Relaxed structures: GaP/ZnS on ZnS(110)

Each layer is strained to the substrate's lattice, and an alloy is one quasirandom cell.

Bulk GaP, strained in its (110) plane (GaP), relaxed in r2SCAN+rVV10:
{"group": "Imm2", "cell": {"a": 3.798, "b": 3.869, "c": 5.371}, "sites": [["Ga", "2a", 0, 0, 0.0014], ["P", "2b", 0, 0.5, 0.2486]]}

A superlattice of the two layers (8 Ga, 8 P, 8 S and 8 Zn atoms), relaxed in r2SCAN:
32
Lattice="3.7979 0 0 0 5.371 0 0 0 30.6666" pbc="T T T"
P 1.899 4.066 0.944
Ga 0 0.024 1.017
P 0 1.426 2.892
Ga 1.899 2.786 2.898
Ga 0 0.092 4.827
P 1.899 4.105 4.838
P 0 1.421 6.763
Ga 1.899 2.778 6.772
Ga 0 0.092 8.698
P 1.899 4.106 8.708
P 0 1.419 10.633
Ga 1.899 2.777 10.644
Ga 0 0.1 12.573
P 1.899 4.11 12.581
P 0 1.378 14.529
Ga 1.899 2.708 14.457
S 1.899 3.977 16.441
Zn 0 5.368 16.39
Zn 1.899 2.594 18.332
S 0 1.257 18.351
S 1.899 3.94 20.227
Zn 0 5.28 20.243
S 0 1.254 22.134
Zn 1.899 2.593 22.122
S 1.899 3.94 24.014
Zn 0 5.278 24.025
S 0 1.259 25.917
Zn 1.899 2.598 25.909
S 1.899 3.947 27.794
Zn 0 5.284 27.808
S 0 1.294 29.7
Zn 1.899 2.683 29.752
